Relaxed structures from a DFT study of SiH4 adsorbed on bare tetragonal SrTiO3(001), SrO-ended

They can include metastable forms and reference structures, such as a clean host or a free molecule. Learned potentials proposed many of the starting structures, and made any amorphous part.

A slab (H4O56SiSr24Ti16), relaxed in r2SCAN+rVV10 with the first 40 atoms held:
101
Lattice="11.0046 0 0 0 11.0046 0 0 0 25" pbc="T T F"
O 5.495 0.001 5
O 10.998 0.001 5
O 2.754 2.752 5
O 8.257 2.752 5
O 5.495 5.503 5
O 10.998 5.503 5
O 2.754 8.255 5
O 8.257 8.255 5
Sr 2.751 0.003 5.193
Sr 8.253 0.003 5.193
Sr 5.499 2.754 5.193
Sr 11.001 2.754 5.193
Sr 2.751 5.505 5.193
Sr 8.253 5.505 5.193
Sr 5.499 8.256 5.193
Sr 11.001 8.256 5.193
Ti 5.501 0.002 6.918
Ti 11.003 0.002 6.918
Ti 2.749 2.753 6.918
Ti 8.252 2.753 6.918
Ti 5.501 5.505 6.918
Ti 11.003 5.505 6.918
Ti 2.749 8.256 6.918
Ti 8.252 8.256 6.918
O 4.061 1.313 6.957
O 9.564 1.313 6.957
O 1.31 1.441 6.95
O 6.812 1.441 6.95
O 4.188 4.064 6.958
O 9.69 4.064 6.958
O 1.437 4.192 6.951
O 6.939 4.192 6.951
O 4.061 6.816 6.957
O 9.564 6.816 6.957
O 1.31 6.943 6.95
O 6.812 6.943 6.95
O 4.188 9.567 6.958
O 9.69 9.567 6.958
O 1.437 9.694 6.951
O 6.939 9.694 6.951
Sr 2.81 0.011 8.937
O 5.505 0.01 8.912
Sr 8.193 -0.001 8.93
O 2.707 2.707 8.925
Sr 5.488 2.747 8.924
O 8.285 2.709 8.919
Sr 11 2.806 8.932
O 0.003 5.505 8.91
Sr 2.754 5.497 8.92
O 5.503 5.52 8.889
Sr 8.247 5.505 8.921
Sr 0.002 8.2 8.926
O 2.728 8.267 8.908
Sr 5.508 8.255 8.919
O 8.271 8.272 8.912
O 0.003 0.048 8.974
O 6.788 4.055 10.801
O 4.046 4.207 10.825
O 4.204 6.953 10.835
Ti 0.004 11.002 10.811
Ti 5.507 0.003 10.945
O 6.957 1.297 10.899
O 4.199 1.447 10.887
Ti 8.245 2.761 10.937
O 1.287 4.043 10.886
O 9.553 4.206 10.859
Ti 0.001 5.5 10.921
Ti 5.501 5.497 10.88
O 1.447 6.797 10.871
O 6.955 6.807 10.856
O 9.709 6.96 10.877
Ti 2.762 8.249 10.912
Ti 8.256 8.261 10.932
O 1.285 9.559 10.908
O 6.802 9.554 10.866
O 4.053 9.701 10.873
O 9.564 9.727 10.925
O 1.427 1.275 11.049
O 9.722 1.436 11.04
Ti 2.746 2.746 10.965
Sr 2.785 5.505 12.649
Sr 8.227 5.514 12.649
Sr 5.509 8.229 12.644
Sr 8.239 0.01 12.724
Sr 5.504 2.792 12.659
Sr 0.035 8.195 12.684
Sr 2.801 10.941 12.743
O 2.835 2.854 12.829
O 8.15 2.902 12.802
Sr 10.956 2.854 12.753
O 5.5 5.497 12.797
O 10.991 5.495 12.832
O 2.792 8.198 12.802
O 8.225 8.236 12.824
O 5.503 10.979 12.836
O 0.011 10.764 13.054
H 9.719 1.086 14.442
Si 0.108 0.256 14.64
H 1.519 10.502 14.818
H 0.788 1.593 14.955
H 10.533 10.535 15.825

A slab (H4O56SiSr24Ti16), relaxed in r2SCAN+rVV10 with the first 40 atoms held:
101
Lattice="11.0046 0 0 0 11.0046 0 0 0 25" pbc="T T F"
O 5.495 0.001 5
O 10.998 0.001 5
O 2.754 2.752 5
O 8.257 2.752 5
O 5.495 5.503 5
O 10.998 5.503 5
O 2.754 8.255 5
O 8.257 8.255 5
Sr 2.751 0.003 5.193
Sr 8.253 0.003 5.193
Sr 5.499 2.754 5.193
Sr 11.001 2.754 5.193
Sr 2.751 5.505 5.193
Sr 8.253 5.505 5.193
Sr 5.499 8.256 5.193
Sr 11.001 8.256 5.193
Ti 5.501 0.002 6.918
Ti 11.003 0.002 6.918
Ti 2.749 2.753 6.918
Ti 8.252 2.753 6.918
Ti 5.501 5.505 6.918
Ti 11.003 5.505 6.918
Ti 2.749 8.256 6.918
Ti 8.252 8.256 6.918
O 4.061 1.313 6.957
O 9.564 1.313 6.957
O 1.31 1.441 6.95
O 6.812 1.441 6.95
O 4.188 4.064 6.958
O 9.69 4.064 6.958
O 1.437 4.192 6.951
O 6.939 4.192 6.951
O 4.061 6.816 6.957
O 9.564 6.816 6.957
O 1.31 6.943 6.95
O 6.812 6.943 6.95
O 4.188 9.567 6.958
O 9.69 9.567 6.958
O 1.437 9.694 6.951
O 6.939 9.694 6.951
Sr 2.809 0.011 8.936
O 5.506 0.011 8.912
O 2.707 2.707 8.925
Sr 5.487 2.747 8.924
O 8.285 2.709 8.919
Sr 11 2.806 8.932
O 0.005 5.506 8.91
Sr 2.753 5.497 8.92
O 5.504 5.52 8.89
Sr 8.246 5.505 8.921
Sr 0.001 8.199 8.926
O 2.727 8.266 8.908
Sr 5.506 8.255 8.919
O 8.271 8.272 8.913
Sr 8.191 11.003 8.93
O 0.005 0.048 8.974
O 6.79 4.057 10.802
O 4.048 4.206 10.826
O 4.203 6.951 10.835
Ti 0.003 11.002 10.81
Ti 5.505 0.003 10.944
O 6.956 1.299 10.9
O 4.198 1.446 10.887
Ti 8.244 2.761 10.936
O 1.289 4.044 10.888
O 9.555 4.205 10.858
Ti 0 5.5 10.922
Ti 5.5 5.496 10.88
O 1.447 6.799 10.873
O 6.954 6.809 10.858
O 9.708 6.958 10.877
Ti 2.76 8.249 10.913
Ti 8.255 8.26 10.931
O 1.288 9.561 10.91
O 6.804 9.556 10.867
O 4.056 9.7 10.872
O 9.567 9.726 10.923
O 1.426 1.277 11.049
O 9.721 1.435 11.039
Ti 2.744 2.746 10.965
Sr 2.784 5.505 12.649
Sr 8.226 5.513 12.649
Sr 5.507 8.229 12.643
Sr 8.24 0.008 12.722
Sr 5.503 2.792 12.659
Sr 0.03 8.197 12.683
Sr 2.802 10.942 12.742
O 2.837 2.854 12.829
O 8.153 2.903 12.802
Sr 10.954 2.853 12.753
O 5.5 5.498 12.798
O 10.99 5.495 12.833
O 2.794 8.199 12.803
O 8.229 8.238 12.825
O 5.502 10.979 12.836
O 0.005 10.768 13.054
H 9.714 1.081 14.452
Si 0.105 0.252 14.643
H 1.519 10.503 14.816
H 0.781 1.589 14.965
H 10.534 10.522 15.823

A slab (H4O56SiSr24Ti16), relaxed in r2SCAN+rVV10 with the first 40 atoms held:
101
Lattice="11.0046 0 0 0 11.0046 0 0 0 25" pbc="T T F"
O 5.495 0.001 5
O 10.998 0.001 5
O 2.754 2.752 5
O 8.257 2.752 5
O 5.495 5.503 5
O 10.998 5.503 5
O 2.754 8.255 5
O 8.257 8.255 5
Sr 2.751 0.003 5.193
Sr 8.253 0.003 5.193
Sr 5.499 2.754 5.193
Sr 11.001 2.754 5.193
Sr 2.751 5.505 5.193
Sr 8.253 5.505 5.193
Sr 5.499 8.256 5.193
Sr 11.001 8.256 5.193
Ti 5.501 0.002 6.918
Ti 11.003 0.002 6.918
Ti 2.749 2.753 6.918
Ti 8.252 2.753 6.918
Ti 5.501 5.505 6.918
Ti 11.003 5.505 6.918
Ti 2.749 8.256 6.918
Ti 8.252 8.256 6.918
O 4.061 1.313 6.957
O 9.564 1.313 6.957
O 1.31 1.441 6.95
O 6.812 1.441 6.95
O 4.188 4.064 6.958
O 9.69 4.064 6.958
O 1.437 4.192 6.951
O 6.939 4.192 6.951
O 4.061 6.816 6.957
O 9.564 6.816 6.957
O 1.31 6.943 6.95
O 6.812 6.943 6.95
O 4.188 9.567 6.958
O 9.69 9.567 6.958
O 1.437 9.694 6.951
O 6.939 9.694 6.951
Sr 2.797 0.006 8.927
O 2.718 2.732 8.916
O 8.256 2.742 8.91
Sr 5.5 2.753 8.921
Sr 11.002 2.801 8.926
O 0.009 5.501 8.91
Sr 2.75 5.501 8.922
O 5.511 5.499 8.899
Sr 8.249 5.5 8.92
Sr 0.002 8.208 8.928
O 2.71 8.286 8.92
Sr 5.505 8.254 8.921
O 8.262 8.279 8.915
O 5.508 11 8.91
Sr 8.203 11.003 8.928
O 0.022 10.99 8.965
Ti 10.997 0.004 10.823
O 4.058 4.197 10.845
O 4.197 6.946 10.828
O 6.939 1.31 10.88
O 4.19 1.441 10.861
O 9.704 1.439 10.892
Ti 2.752 2.749 10.935
Ti 8.249 2.749 10.925
O 1.307 4.062 10.892
O 6.807 4.06 10.862
O 9.559 4.199 10.869
Ti 5.5 5.499 10.894
Ti 11.002 5.499 10.929
O 1.437 6.818 10.88
O 6.945 6.809 10.853
O 9.7 6.949 10.862
Ti 2.755 8.246 10.933
Ti 8.252 8.247 10.93
O 6.809 9.563 10.889
O 4.052 9.702 10.874
O 9.573 9.71 10.939
Ti 5.5 11.002 10.93
O 1.428 1.295 10.96
O 1.29 9.583 11.009
Sr 5.496 2.761 12.652
Sr 10.995 2.773 12.694
Sr 2.773 5.5 12.656
Sr 8.237 5.499 12.652
Sr 5.499 8.223 12.655
Sr 10.999 8.203 12.697
Sr 2.79 10.986 12.697
Sr 8.223 11.002 12.697
O 5.476 0.008 12.829
O 2.817 2.785 12.82
O 8.233 2.778 12.816
O 5.491 5.51 12.808
O 10.989 5.523 12.829
O 2.832 8.183 12.817
O 8.234 8.197 12.819
O 10.89 0.095 13.004
H 1.064 9.924 14.647
Si 10.976 0.029 14.742
H 0.398 1.511 14.844
H 9.481 10.658 14.862
H 0.072 10.942 16.271

A slab (H4O56SiSr24Ti16), relaxed in r2SCAN+rVV10 with the first 40 atoms held:
101
Lattice="11.0046 0 0 0 11.0046 0 0 0 25" pbc="T T F"
O 5.495 0.001 5
O 10.998 0.001 5
O 2.754 2.752 5
O 8.257 2.752 5
O 5.495 5.503 5
O 10.998 5.503 5
O 2.754 8.255 5
O 8.257 8.255 5
Sr 2.751 0.003 5.193
Sr 8.253 0.003 5.193
Sr 5.499 2.754 5.193
Sr 11.001 2.754 5.193
Sr 2.751 5.505 5.193
Sr 8.253 5.505 5.193
Sr 5.499 8.256 5.193
Sr 11.001 8.256 5.193
Ti 5.501 0.002 6.918
Ti 11.003 0.002 6.918
Ti 2.749 2.753 6.918
Ti 8.252 2.753 6.918
Ti 5.501 5.505 6.918
Ti 11.003 5.505 6.918
Ti 2.749 8.256 6.918
Ti 8.252 8.256 6.918
O 4.061 1.313 6.957
O 9.564 1.313 6.957
O 1.31 1.441 6.95
O 6.812 1.441 6.95
O 4.188 4.064 6.958
O 9.69 4.064 6.958
O 1.437 4.192 6.951
O 6.939 4.192 6.951
O 4.061 6.816 6.957
O 9.564 6.816 6.957
O 1.31 6.943 6.95
O 6.812 6.943 6.95
O 4.188 9.567 6.958
O 9.69 9.567 6.958
O 1.437 9.694 6.951
O 6.939 9.694 6.951
Sr 2.799 0.004 8.927
O 2.735 2.742 8.911
O 8.272 2.736 8.915
Sr 5.498 2.756 8.922
Sr 10.999 2.801 8.929
Sr 2.751 5.504 8.923
O 5.499 5.498 8.899
Sr 8.251 5.5 8.923
O 11 5.5 8.91
Sr 0.002 8.207 8.928
O 2.725 8.281 8.915
Sr 5.498 8.254 8.924
O 8.279 8.288 8.919
O 5.501 11 8.91
Sr 8.205 11.002 8.93
O 10.991 10.988 8.965
Ti 0.002 0.009 10.822
O 6.943 6.807 10.834
O 4.193 6.946 10.846
Ti 5.498 0.003 10.929
O 1.436 1.3 10.899
O 6.947 1.304 10.867
O 4.196 1.444 10.871
O 9.708 1.43 10.941
Ti 2.747 2.756 10.926
Ti 8.245 2.753 10.931
O 1.307 4.065 10.879
O 6.806 4.058 10.852
O 4.057 4.197 10.857
O 9.56 4.195 10.884
Ti 5.497 5.505 10.895
Ti 11.001 5.505 10.93
O 1.437 6.814 10.865
O 9.698 6.952 10.874
Ti 8.244 8.25 10.934
Ti 2.746 8.253 10.935
O 6.815 9.567 10.878
O 4.059 9.696 10.886
O 1.292 9.576 10.96
O 9.581 9.714 11.003
Sr 2.773 0.008 12.696
Sr 8.204 0.003 12.699
Sr 5.497 2.768 12.654
Sr 11 2.78 12.7
Sr 2.759 5.508 12.654
Sr 8.225 5.504 12.657
Sr 5.497 8.235 12.658
Sr 10.984 8.215 12.698
O 5.519 0.01 12.829
O 2.777 2.775 12.816
O 8.196 2.773 12.819
O 0.001 5.525 12.829
O 5.505 5.51 12.809
O 2.782 8.192 12.819
O 8.183 8.178 12.817
O 0.09 0.108 13.006
Si 0.028 0.027 14.745
H 9.934 9.928 14.655
H 1.515 10.622 14.846
H 10.643 1.52 14.86
H 10.946 10.937 16.274
